Relaxed structures: LaIn0.5Y0.5O3/Ba0.5Pb0.5ZrO3 on LaSc0.75Lu0.25O3(001)

Each layer is strained to the substrate's lattice, and an alloy is one ordered cell. In a superlattice, the layers' middles were held while the interfaces relaxed.

Bulk LaIn0.5Y0.5O3, strained in its (001) plane, started from a⁻a⁻c⁺ tilts (LaIn0.5Y0.5O3), relaxed in r2SCAN:
{"group": "P2_1/c", "cell": {"a": 5.778, "b": 5.778, "c": 10.309, "beta": 123.31}, "sites": [["In", "2a", 0, 0, 0], ["La", "4e", 0.2301, 0.5461, 0.2465], ["O", "4e", 0.1278, 0.7008, 0.9361], ["O", "4e", 0.2256, 0.1963, 0.9306], ["O", "4e", 0.3658, 0.5448, 0.7478], ["Y", "2d", 0.5, 0, 0.5]]}

Bulk LaIn0.5Y0.5O3, strained in its (001) plane, started from a⁻a⁻c⁻ tilts (LaIn0.5Y0.5O3), relaxed in r2SCAN:
{"group": "C2/m", "cell": {"a": 10.352, "b": 5.778, "c": 5.778, "beta": 122.83}, "sites": [["In", "2a", 0, 0, 0], ["La", "4i", 0.2473, 0.5, 0.2225], ["O", "4i", 0.2478, 0, 0.3724], ["O", "8j", 0.0761, 0.2479, 0.8324], ["Y", "2d", 0, 0.5, 0.5]]}

A superlattice of the two layers (5 Ba, 6 In, 13 La, 72 O, 6 Pb, 7 Y and 11 Zr atoms), relaxed in r2SCAN:
120
Lattice="5.778 0 0 0 5.778 0 0.3784 0 51.3989" pbc="T T T"
O 3.947 0.943 0.062
O 4.828 3.911 0.202
O 0.201 5.661 2.091
O 2.58 2.893 2.182
Pb 5.771 3.093 2.197
Ba 2.892 5.74 2.18
O 4.502 4.141 4.037
O 4.129 1.236 4.184
Zr 5.769 0.03 4.262
Zr 2.847 2.889 4.256
O 1.587 4.485 4.375
O 1.307 1.549 4.53
Ba 2.829 0.061 6.388
O 3.17 3.005 6.398
Pb 5.63 3.058 6.402
O 5.601 5.539 6.387
O 1.235 1.654 8.271
Zr 5.778 0 8.509
O 4.115 1.226 8.509
Zr 2.889 2.889 8.509
O 1.663 4.552 8.509
O 4.543 4.124 8.747
O 0.13 0.244 10.636
Pb 0.127 2.761 10.636
O 2.644 2.759 10.636
Ba 2.948 5.719 10.636
O 4.543 4.124 12.525
Zr 5.778 0 12.763
O 4.115 1.226 12.763
Zr 2.889 2.889 12.763
O 1.663 4.552 12.763
O 1.235 1.654 13.001
Ba 2.83 0.059 14.89
O 3.134 3.019 14.89
Pb 5.651 3.017 14.89
O 5.648 5.534 14.89
O 1.239 1.642 16.771
Zr 2.869 2.888 17.021
O 1.662 4.547 16.971
Zr 5.782 5.766 17.036
O 4.126 1.237 17.076
O 4.54 4.115 17.266
Pb 5.837 2.744 19.083
Ba 2.93 5.714 19.144
O 0.216 0.18 19.152
O 2.558 2.827 19.154
O 4.579 4.12 20.895
O 4.121 1.215 21.104
Zr 2.952 2.919 21.281
Zr 5.759 5.771 21.321
O 1.311 1.608 21.636
O 1.757 4.624 21.589
O 3.355 2.73 23.315
O 5.249 5.729 23.337
La 2.857 0.246 23.394
Pb 5.858 2.953 23.429
O 1.17 1.718 25.03
O 1.907 4.789 25.085
Y 2.926 2.909 25.55
In 5.862 5.753 25.545
O 4.14 1.138 26.045
O 4.738 4.064 26.087
O 0.746 0.268 27.687
La 5.753 2.621 27.662
O 2.278 3.15 27.71
La 3.052 5.528 27.673
O 4.673 4.032 29.238
O 4.089 1.176 29.26
Y 5.865 0.002 29.85
In 2.983 2.895 29.847
O 1.867 4.609 30.416
O 1.291 1.752 30.453
La 2.906 0.266 31.979
O 3.692 2.628 31.989
La 5.995 3.156 32.037
O 5.21 5.52 32.027
O 1.245 1.729 33.618
O 1.842 4.644 33.571
In 5.924 0 34.168
Y 3.035 2.889 34.168
O 4.824 4.049 34.719
O 4.227 1.134 34.766
O 0.856 0.259 36.303
La 5.857 2.623 36.292
O 2.382 3.148 36.341
La 3.159 5.512 36.352
O 4.193 1.16 37.926
O 4.789 4.023 37.878
Y 5.982 0 38.476
In 3.093 2.889 38.476
O 1.993 4.618 39.026
O 1.396 1.755 39.073
La 3.027 0.266 40.6
O 3.804 2.63 40.611
O 5.329 5.519 40.649
La 0.328 3.155 40.66
O 1.365 1.727 42.23
O 1.961 4.639 42.18
Y 3.155 2.886 42.776
In 6.044 5.774 42.773
O 4.943 4.047 43.328
O 4.351 1.133 43.377
O 0.988 0.25 44.897
La 5.981 2.613 44.893
O 2.505 3.14 44.943
La 3.292 5.503 44.96
O 4.326 1.144 46.538
O 4.92 4.01 46.48
In 3.21 2.879 47.063
Y 0.352 5.758 47.055
O 2.118 4.603 47.621
O 1.524 1.731 47.666
La 3.177 0.267 49.207
O 3.894 2.668 49.162
La 0.432 3.119 49.244
O 5.536 5.522 49.257
O 1.516 1.603 50.813
O 2.018 4.616 50.801
Zr 6.092 0.009 51.333
Y 3.291 2.898 51.354
